Relaxed structures: Pm-3m ScPt3(100) on R3m CsGeI3(11-20)

10 cells of ScPt3(100) on 3 of CsGeI3(11-20), with [01-2] along [1-102]; the film is strained by +0.9% and −4.6% in the plane and +2.3% along its normal. The learned potential PET-MAD placed the film on the substrate, for up to three pairs of terminations. DFT then relaxed up to 6 Å on each side of the interface, with the rest of the substrate held and the rest of the film rigid, and the same atoms of each slab alone.

The interface (18 Cs, 18 Ge, 54 I, 90 Pt and 30 Sc atoms), relaxed in r2SCAN+rVV10:
210
Lattice="0.2331 8.5009 0 -17.8659 0 0 0 0 50.4" pbc="T T F"
I -14.693 2.799 6.916
I -8.738 2.799 6.916
I -2.783 2.799 6.916
Ge -14.682 0.594 8.507
Ge -8.727 0.594 8.507
Ge -2.771 0.594 8.507
I -11.967 0.033 8.592
I -6.011 0.033 8.592
I -0.056 0.033 8.592
Cs -17.703 4.217 9.071
Cs -11.748 4.217 9.071
Cs -5.792 4.217 9.071
I -14.72 6.309 10.822
I -8.765 6.309 10.822
I -2.81 6.309 10.822
I -14.83 1.965 10.887
I -8.875 1.965 10.887
I -2.919 1.965 10.887
I -11.847 4.215 12.928
I -5.892 4.215 12.928
I 0.064 4.215 12.928
Ge -14.589 4.501 12.928
Ge -8.634 4.501 12.928
Ge -2.679 4.501 12.928
Cs -11.679 8.499 12.928
Cs -5.724 8.499 12.928
Cs 0.231 8.499 12.928
I -14.856 2.07 15.032
I -8.901 2.07 15.032
I -2.946 2.07 15.032
I -14.74 6.321 14.994
I -8.785 6.321 14.994
I -2.829 6.321 14.994
Ge -14.706 0.25 17.098
Ge -8.751 0.25 17.098
Ge -2.795 0.25 17.098
Cs -11.796 4.248 17.098
Cs -5.84 4.248 17.098
Cs 0.115 4.248 17.098
I -11.73 8.465 17.098
I -5.775 8.465 17.098
I 0.18 8.465 17.098
I -14.856 2.07 19.164
I -8.901 2.07 19.164
I -2.946 2.07 19.164
I -14.74 6.321 19.202
I -8.785 6.321 19.202
I -2.829 6.321 19.202
I -11.847 4.215 21.267
I -5.892 4.215 21.267
I 0.064 4.215 21.267
Ge -14.589 4.501 21.267
Ge -8.634 4.501 21.267
Ge -2.679 4.501 21.267
Cs -11.679 8.499 21.267
Cs -5.724 8.499 21.267
Cs 0.231 8.499 21.267
I -14.74 6.321 23.333
I -8.785 6.321 23.333
I -2.829 6.321 23.333
I -14.856 2.07 23.371
I -8.901 2.07 23.371
I -2.946 2.07 23.371
Ge -14.706 0.25 25.437
Ge -8.751 0.25 25.437
Ge -2.795 0.25 25.437
Cs -11.796 4.248 25.437
Cs -5.84 4.248 25.437
Cs 0.115 4.248 25.437
I -11.73 8.465 25.437
I -5.775 8.465 25.437
I 0.18 8.465 25.437
I -8.914 2.187 27.441
I -14.797 2.174 27.532
I -2.989 2.059 27.576
I -8.881 6.296 27.587
I -2.359 6.161 27.724
I -14.579 6.38 27.77
Cs -17.833 0.101 28.977
Cs -11.831 0.173 29.136
Cs -5.562 7.063 29.055
I -6.944 1.454 30.705
Ge -9.374 2.619 31.251
I -13.209 3.875 31.29
I -0.628 5.716 31.294
I -9.455 6.137 31.268
I -14.667 7.585 31.294
I -4.402 4.188 31.355
Ge -2.757 0.61 31.685
Ge -16.896 2.347 31.676
Pt -0.864 1.478 33.13
Pt -16.049 0.614 33.238
Pt -7.068 0.6 33.236
Pt -3.524 2.351 33.248
Pt -15.078 3.179 33.237
Pt -8.816 4.025 33.2
Pt -1.574 7.423 33.231
Pt -4.276 8.265 33.228
Pt -9.775 1.454 33.276
Pt -12.387 2.29 33.308
Pt -6.194 3.2 33.316
Pt -17.751 4.032 33.262
Pt -11.449 4.902 33.288
Pt -2.545 4.895 33.325
Pt -14.105 5.739 33.296
Pt -5.23 5.799 33.3
Pt -16.773 6.584 33.325
Pt -7.803 6.599 33.327
Pt -10.495 7.505 33.304
Pt -13.085 8.31 33.333
Pt -2.647 0.637 35.241
Sc -5.319 1.476 35.232
Pt -16.901 2.328 35.233
Pt -7.963 2.348 35.249
Sc -10.627 3.18 35.246
Sc -1.685 3.162 35.249
Sc 0.216 8.295 35.235
Pt -11.604 0.625 35.298
Sc -14.254 1.48 35.253
Pt -4.334 4.03 35.302
Pt -13.295 4.05 35.287
Sc -15.944 4.866 35.268
Sc -7.001 4.883 35.282
Pt -9.681 5.709 35.279
Pt -0.76 5.731 35.299
Sc -12.321 6.581 35.272
Sc -3.408 6.606 35.26
Pt -14.999 7.399 35.291
Pt -6.073 7.44 35.285
Sc -8.692 8.268 35.285
Pt -16.071 0.631 37.276
Pt -7.136 0.637 37.294
Pt -9.785 1.485 37.28
Pt -0.848 1.479 37.288
Pt -12.447 2.337 37.289
Pt -3.503 2.322 37.296
Pt -15.099 3.175 37.306
Pt -6.159 3.178 37.296
Pt -17.751 4.021 37.3
Pt -8.823 4.027 37.303
Pt -11.476 4.882 37.315
Pt -2.545 4.883 37.297
Pt -14.14 5.727 37.327
Pt -5.209 5.737 37.31
Pt -16.81 6.581 37.293
Pt -7.874 6.579 37.309
Pt -10.524 7.433 37.309
Pt -1.596 7.445 37.304
Pt -13.19 8.281 37.305
Pt -4.248 8.288 37.295
Pt -11.603 0.632 39.316
Pt -2.67 0.632 39.316
Sc -14.259 1.48 39.324
Sc -5.326 1.48 39.324
Pt -16.916 2.332 39.316
Pt -7.984 2.332 39.316
Sc -10.639 3.18 39.324
Sc -1.706 3.18 39.324
Pt -13.297 4.032 39.316
Pt -4.364 4.032 39.316
Sc -15.952 4.881 39.324
Sc -7.019 4.881 39.324
Pt -9.677 5.733 39.316
Pt -0.744 5.733 39.316
Sc -12.332 6.581 39.324
Sc -3.399 6.581 39.324
Pt -14.99 7.433 39.316
Pt -6.057 7.433 39.316
Sc -8.713 8.281 39.324
Sc 0.22 8.281 39.324
Pt -16.07 0.632 41.353
Pt -7.137 0.632 41.353
Pt -9.792 1.482 41.364
Pt -0.859 1.482 41.364
Pt -12.45 2.332 41.353
Pt -3.517 2.332 41.353
Pt -15.105 3.183 41.364
Pt -6.172 3.183 41.364
Pt -8.83 4.032 41.353
Pt 0.103 4.032 41.353
Pt -11.485 4.883 41.364
Pt -2.552 4.883 41.364
Pt -14.144 5.733 41.353
Pt -5.21 5.733 41.353
Pt -16.799 6.583 41.364
Pt -7.866 6.583 41.364
Pt -10.524 7.433 41.353
Pt -1.591 7.433 41.353
Pt -13.179 8.283 41.364
Pt -4.246 8.283 41.364
Pt -11.606 0.633 43.35
Pt -2.673 0.633 43.35
Pt -16.919 2.333 43.35
Pt -7.986 2.333 43.35
Pt -13.299 4.033 43.35
Pt -4.366 4.033 43.35
Pt -9.679 5.733 43.35
Pt -0.746 5.733 43.35
Pt -14.992 7.433 43.35
Pt -6.059 7.433 43.35
Sc -14.26 1.481 43.472
Sc -5.327 1.481 43.472
Sc -10.64 3.181 43.472
Sc -1.707 3.181 43.472
Sc -15.954 4.881 43.472
Sc -7.021 4.881 43.472
Sc -12.334 6.581 43.472
Sc -3.401 6.581 43.472
Sc -8.714 8.282 43.472
Sc 0.219 8.282 43.472

The strained slab of Pm-3m ScPt3(100) alone (90 Pt and 30 Sc atoms), relaxed in r2SCAN+rVV10:
120
Lattice="0.2331 8.5009 0 -17.8659 0 0 0 0 24" pbc="T T F"
Pt -16.09 0.599 6.932
Pt -7.157 0.598 6.932
Pt -9.813 1.448 6.918
Pt -0.88 1.448 6.918
Pt -12.47 2.299 6.932
Pt -3.537 2.299 6.932
Pt -15.126 3.149 6.918
Pt -6.193 3.149 6.918
Pt -8.85 3.999 6.932
Pt 0.083 3.999 6.932
Pt -11.507 4.849 6.918
Pt -2.574 4.849 6.918
Pt -14.163 5.699 6.932
Pt -5.23 5.699 6.932
Pt -16.82 6.549 6.918
Pt -7.887 6.549 6.918
Pt -10.543 7.399 6.932
Pt -1.611 7.399 6.932
Pt -13.2 8.249 6.917
Pt -4.267 8.249 6.918
Sc -14.28 1.448 8.82
Sc -5.347 1.448 8.82
Sc -10.66 3.149 8.82
Sc -1.727 3.148 8.819
Sc -15.973 4.849 8.82
Sc -7.041 4.849 8.819
Sc -12.354 6.549 8.819
Sc -3.421 6.549 8.819
Sc -8.734 8.249 8.82
Sc 0.199 8.249 8.82
Pt -11.624 0.599 8.873
Pt -2.691 0.598 8.874
Pt -16.937 2.299 8.874
Pt -8.004 2.299 8.873
Pt -13.317 3.999 8.873
Pt -4.384 3.999 8.874
Pt -9.697 5.699 8.874
Pt -0.764 5.699 8.874
Pt -15.011 7.399 8.873
Pt -6.077 7.399 8.874
Pt -16.09 0.599 10.89
Pt -7.157 0.599 10.89
Pt -9.814 1.448 10.894
Pt -0.881 1.448 10.894
Pt -12.47 2.299 10.89
Pt -3.537 2.299 10.89
Pt -15.127 3.149 10.894
Pt -6.194 3.149 10.894
Pt -8.851 3.999 10.89
Pt 0.082 3.999 10.89
Pt -11.507 4.849 10.894
Pt -2.574 4.849 10.894
Pt -14.164 5.699 10.89
Pt -5.231 5.699 10.89
Pt -16.82 6.549 10.894
Pt -7.887 6.549 10.894
Pt -10.544 7.399 10.89
Pt -1.611 7.399 10.89
Pt -13.2 8.249 10.894
Pt -4.267 8.249 10.894
Pt -11.624 0.599 12.908
Pt -2.691 0.599 12.908
Sc -14.279 1.448 12.916
Sc -5.347 1.448 12.916
Pt -16.937 2.299 12.908
Pt -8.004 2.299 12.908
Sc -10.66 3.148 12.916
Sc -1.727 3.148 12.916
Pt -13.317 4 12.908
Pt -4.384 4 12.908
Sc -15.973 4.848 12.916
Sc -7.04 4.848 12.916
Pt -9.697 5.7 12.908
Pt -0.765 5.7 12.908
Sc -12.353 6.548 12.916
Sc -3.42 6.548 12.916
Pt -15.011 7.4 12.908
Pt -6.078 7.4 12.908
Sc -8.733 8.248 12.916
Sc 0.2 8.248 12.916
Pt -16.091 0.599 14.945
Pt -7.158 0.599 14.945
Pt -12.471 2.299 14.945
Pt -3.538 2.299 14.945
Pt -8.851 4 14.945
Pt 0.082 4 14.945
Pt -14.164 5.7 14.945
Pt -5.231 5.7 14.945
Pt -10.544 7.4 14.945
Pt -1.611 7.4 14.945
Pt -9.813 1.45 14.956
Pt -0.88 1.45 14.956
Pt -15.126 3.15 14.956
Pt -6.193 3.15 14.956
Pt -11.506 4.85 14.956
Pt -2.573 4.85 14.956
Pt -16.819 6.55 14.956
Pt -7.886 6.55 14.956
Pt -13.199 8.25 14.956
Pt -4.266 8.25 14.956
Pt -11.626 0.6 16.942
Pt -2.693 0.6 16.942
Pt -16.94 2.3 16.942
Pt -8.007 2.3 16.942
Pt -13.32 4 16.942
Pt -4.387 4 16.942
Pt -9.7 5.7 16.942
Pt -0.767 5.7 16.942
Pt -15.013 7.401 16.942
Pt -6.08 7.401 16.942
Sc -14.281 1.448 17.064
Sc -5.348 1.448 17.064
Sc -10.661 3.148 17.064
Sc -1.728 3.148 17.064
Sc -15.974 4.848 17.064
Sc -7.041 4.848 17.064
Sc -12.354 6.549 17.064
Sc -3.421 6.549 17.064
Sc -8.735 8.249 17.064
Sc 0.198 8.249 17.064

The interface (18 Cs, 18 Ge, 54 I, 90 Pt and 30 Sc atoms), relaxed in r2SCAN+rVV10:
210
Lattice="0.2331 8.5009 0 -17.8659 0 0 0 0 50.4" pbc="T T F"
I -14.693 2.799 6.8
I -8.738 2.799 6.8
I -2.783 2.799 6.8
Ge -14.682 0.594 8.391
Ge -8.727 0.594 8.391
Ge -2.771 0.594 8.391
I -11.967 0.033 8.476
I -6.011 0.033 8.476
I -0.056 0.033 8.476
Cs -17.703 4.217 8.954
Cs -11.748 4.217 8.954
Cs -5.792 4.217 8.954
I -14.72 6.309 10.705
I -8.765 6.309 10.705
I -2.81 6.309 10.705
I -14.83 1.965 10.771
I -8.875 1.965 10.771
I -2.919 1.965 10.771
I -11.847 4.215 12.812
I -5.892 4.215 12.812
I 0.064 4.215 12.812
Ge -14.589 4.501 12.812
Ge -8.634 4.501 12.812
Ge -2.679 4.501 12.812
Cs -11.679 8.499 12.812
Cs -5.724 8.499 12.812
Cs 0.231 8.499 12.812
I -14.856 2.07 14.916
I -8.901 2.07 14.916
I -2.946 2.07 14.916
I -14.74 6.321 14.878
I -8.785 6.321 14.878
I -2.829 6.321 14.878
Ge -14.706 0.25 16.982
Ge -8.751 0.25 16.982
Ge -2.795 0.25 16.982
Cs -11.796 4.248 16.982
Cs -5.84 4.248 16.982
Cs 0.115 4.248 16.982
I -11.73 8.465 16.982
I -5.775 8.465 16.982
I 0.18 8.465 16.982
I -14.856 2.07 19.047
I -8.901 2.07 19.047
I -2.946 2.07 19.047
I -14.74 6.321 19.085
I -8.785 6.321 19.085
I -2.829 6.321 19.085
I -11.847 4.215 21.151
I -5.892 4.215 21.151
I 0.064 4.215 21.151
Ge -14.589 4.501 21.151
Ge -8.634 4.501 21.151
Ge -2.679 4.501 21.151
Cs -11.679 8.499 21.151
Cs -5.724 8.499 21.151
Cs 0.231 8.499 21.151
I -14.74 6.321 23.217
I -8.785 6.321 23.217
I -2.829 6.321 23.217
I -14.856 2.07 23.255
I -8.901 2.07 23.255
I -2.946 2.07 23.255
Ge -14.706 0.25 25.321
Ge -8.751 0.25 25.321
Ge -2.795 0.25 25.321
Cs -11.796 4.248 25.321
Cs -5.84 4.248 25.321
Cs 0.115 4.248 25.321
I -11.73 8.465 25.321
I -5.775 8.465 25.321
I 0.18 8.465 25.321
I -14.701 2.148 27.376
I -8.851 2.149 27.398
I -2.835 2.199 27.376
I -8.603 6.323 27.391
I -14.626 6.329 27.556
I -2.592 6.406 28.831
Cs -11.553 8.193 28.9
Cs -17.534 0.124 28.984
Cs -5.914 0.212 29.033
I -17.273 4.108 30.286
I -5.46 3.978 30.929
I -11.449 4.482 30.996
Ge -2.221 4.602 31.11
I -8.257 6.747 31.078
Ge -14.49 3.344 31.201
Ge -9.739 1.699 31.275
I -2.579 0.878 31.353
I -14.46 7.737 31.413
Sc -17.245 4.372 33.237
Sc -8.334 4.394 33.429
Pt -2.068 5.192 33.416
Sc -4.692 6.04 33.368
Sc -9.977 7.774 33.423
Pt -12.873 0.115 33.46
Pt -4.074 0.102 33.491
Sc -6.697 0.989 33.479
Pt -9.302 1.847 33.519
Pt -0.364 1.819 33.528
Sc -11.977 2.687 33.461
Pt -14.623 3.506 33.512
Pt -5.717 3.484 33.493
Pt -10.984 5.273 33.497
Pt -16.334 6.934 33.493
Pt -7.276 6.949 33.513
Sc -1.118 7.729 33.474
Sc -15.626 1.018 33.562
Sc -3.073 2.703 33.565
Sc -13.624 5.991 33.563
Pt -11.125 0.968 35.445
Pt -0.231 6.054 35.411
Pt -17.404 0.116 35.525
Pt -8.455 0.127 35.505
Pt -2.198 0.965 35.491
Pt -13.772 1.818 35.504
Pt -4.859 1.831 35.519
Pt -16.468 2.696 35.485
Pt -7.505 2.692 35.484
Pt -10.156 3.538 35.502
Pt -1.233 3.533 35.494
Pt -12.798 4.353 35.522
Pt -3.893 4.394 35.487
Pt -15.469 5.222 35.499
Pt -6.532 5.225 35.506
Pt -9.189 6.078 35.455
Pt -11.833 6.915 35.514
Pt -2.901 6.911 35.472
Pt -14.489 7.773 35.488
Pt -5.547 7.765 35.451
Pt -12.917 0.114 37.532
Pt -4.001 0.122 37.53
Sc -15.585 0.974 37.522
Sc -6.656 0.97 37.521
Pt -9.325 1.822 37.518
Pt -0.378 1.823 37.541
Sc -11.965 2.663 37.533
Sc -3.03 2.681 37.517
Pt -14.64 3.518 37.523
Pt -5.694 3.528 37.542
Sc -17.286 4.381 37.528
Sc -8.349 4.381 37.522
Pt -11.002 5.225 37.546
Pt -2.05 5.232 37.51
Sc -13.665 6.071 37.527
Sc -4.717 6.08 37.526
Pt -16.319 6.923 37.533
Pt -7.369 6.925 37.527
Sc -10.029 7.773 37.522
Sc -1.106 7.763 37.514
Pt -17.395 0.123 39.547
Pt -8.462 0.123 39.547
Pt -11.118 0.973 39.548
Pt -2.185 0.973 39.548
Pt -13.775 1.823 39.547
Pt -4.842 1.823 39.547
Pt -16.431 2.673 39.548
Pt -7.498 2.673 39.548
Pt -10.155 3.523 39.547
Pt -1.222 3.523 39.547
Pt -12.811 4.374 39.548
Pt -3.878 4.374 39.548
Pt -15.468 5.223 39.547
Pt -6.535 5.223 39.547
Pt -9.191 6.074 39.548
Pt -0.259 6.074 39.548
Pt -11.848 6.923 39.547
Pt -2.916 6.923 39.547
Pt -14.505 7.774 39.548
Pt -5.572 7.774 39.548
Pt -12.928 0.124 41.545
Pt -3.995 0.124 41.545
Pt -9.308 1.824 41.545
Pt -0.376 1.824 41.545
Pt -14.622 3.524 41.545
Pt -5.689 3.524 41.545
Pt -11.002 5.224 41.545
Pt -2.069 5.224 41.545
Pt -16.315 6.925 41.545
Pt -7.382 6.925 41.545
Sc -15.582 0.973 41.607
Sc -6.649 0.973 41.607
Sc -11.962 2.673 41.607
Sc -3.029 2.673 41.607
Sc -17.275 4.373 41.607
Sc -8.342 4.373 41.607
Sc -13.655 6.074 41.607
Sc -4.723 6.074 41.607
Sc -10.036 7.774 41.607
Sc -1.103 7.774 41.607
Pt -17.395 0.123 43.514
Pt -8.462 0.123 43.514
Pt -11.116 0.973 43.508
Pt -2.183 0.973 43.508
Pt -13.775 1.823 43.514
Pt -4.842 1.823 43.514
Pt -16.43 2.674 43.508
Pt -7.497 2.674 43.508
Pt -10.155 3.523 43.514
Pt -1.222 3.523 43.514
Pt -12.81 4.374 43.508
Pt -3.877 4.374 43.508
Pt -15.468 5.223 43.514
Pt -6.535 5.223 43.514
Pt -9.19 6.074 43.508
Pt -0.257 6.074 43.508
Pt -11.848 6.924 43.514
Pt -2.915 6.924 43.514
Pt -14.503 7.774 43.508
Pt -5.57 7.774 43.508

The strained slab of Pm-3m ScPt3(100) alone (90 Pt and 30 Sc atoms), relaxed in r2SCAN+rVV10:
120
Lattice="0.2331 8.5009 0 -17.8659 0 0 0 0 24" pbc="T T F"
Sc -15.502 0.982 6.999
Sc -6.57 0.982 7
Sc -11.883 2.682 7
Sc -2.948 2.682 6.999
Sc -17.197 4.382 7
Sc -8.261 4.382 7
Sc -13.576 6.083 7
Sc -4.644 6.083 7
Sc -9.957 7.783 6.999
Sc -1.024 7.783 7
Pt -12.846 0.132 7.072
Pt -3.914 0.133 7.072
Pt -9.226 1.833 7.072
Pt -0.293 1.832 7.072
Pt -14.54 3.533 7.072
Pt -5.606 3.531 7.072
Pt -10.919 5.232 7.072
Pt -1.987 5.233 7.072
Pt -16.233 6.933 7.072
Pt -7.301 6.934 7.072
Pt -11.036 0.982 9.042
Pt -2.103 0.982 9.042
Pt -16.349 2.682 9.042
Pt -7.416 2.682 9.042
Pt -12.73 4.383 9.042
Pt -3.797 4.383 9.042
Pt -9.11 6.083 9.042
Pt -0.177 6.083 9.042
Pt -14.423 7.783 9.042
Pt -5.49 7.783 9.042
Pt -17.312 0.132 9.057
Pt -8.38 0.132 9.057
Pt -13.693 1.832 9.056
Pt -4.76 1.832 9.057
Pt -10.073 3.533 9.057
Pt -1.14 3.532 9.056
Pt -15.386 5.233 9.057
Pt -6.453 5.233 9.056
Pt -11.766 6.933 9.056
Pt -2.834 6.933 9.056
Pt -12.846 0.132 11.081
Pt -3.913 0.132 11.081
Sc -15.503 0.982 11.068
Sc -6.57 0.982 11.068
Pt -9.226 1.832 11.081
Pt -0.293 1.832 11.081
Sc -11.883 2.682 11.068
Sc -2.95 2.682 11.068
Pt -14.539 3.532 11.081
Pt -5.606 3.533 11.081
Sc -17.196 4.383 11.068
Sc -8.263 4.383 11.068
Pt -10.92 5.233 11.081
Pt -1.987 5.233 11.081
Sc -13.576 6.083 11.068
Sc -4.643 6.083 11.068
Pt -16.233 6.933 11.081
Pt -7.3 6.933 11.081
Sc -9.956 7.783 11.068
Sc -1.023 7.783 11.068
Pt -17.313 0.132 13.097
Pt -8.38 0.132 13.097
Pt -11.036 0.982 13.099
Pt -2.103 0.982 13.099
Pt -13.693 1.832 13.097
Pt -4.76 1.832 13.097
Pt -16.349 2.683 13.099
Pt -7.416 2.683 13.099
Pt -10.073 3.532 13.097
Pt -1.14 3.532 13.097
Pt -12.729 4.383 13.099
Pt -3.796 4.383 13.099
Pt -15.386 5.232 13.097
Pt -6.453 5.232 13.097
Pt -9.11 6.083 13.099
Pt -0.177 6.083 13.099
Pt -11.767 6.933 13.097
Pt -2.834 6.933 13.097
Pt -14.423 7.783 13.099
Pt -5.49 7.783 13.099
Pt -12.846 0.133 15.096
Pt -3.913 0.133 15.096
Pt -9.226 1.833 15.096
Pt -0.294 1.833 15.096
Pt -14.54 3.534 15.096
Pt -5.607 3.534 15.096
Pt -10.92 5.234 15.096
Pt -1.987 5.234 15.096
Pt -16.233 6.934 15.096
Pt -7.3 6.934 15.096
Sc -15.5 0.982 15.158
Sc -6.567 0.982 15.158
Sc -11.88 2.682 15.158
Sc -2.947 2.682 15.158
Sc -17.193 4.383 15.158
Sc -8.26 4.383 15.158
Sc -13.574 6.083 15.158
Sc -4.641 6.083 15.158
Sc -9.954 7.783 15.158
Sc -1.021 7.783 15.158
Pt -17.313 0.132 17.065
Pt -8.38 0.132 17.065
Pt -11.034 0.983 17.059
Pt -2.102 0.983 17.059
Pt -13.693 1.832 17.065
Pt -4.76 1.832 17.065
Pt -16.348 2.683 17.059
Pt -7.415 2.683 17.059
Pt -10.073 3.533 17.065
Pt -1.14 3.533 17.065
Pt -12.728 4.383 17.059
Pt -3.795 4.383 17.059
Pt -15.386 5.233 17.065
Pt -6.453 5.233 17.065
Pt -9.108 6.083 17.059
Pt -0.175 6.083 17.059
Pt -11.766 6.933 17.065
Pt -2.833 6.933 17.065
Pt -14.421 7.783 17.059
Pt -5.488 7.783 17.059
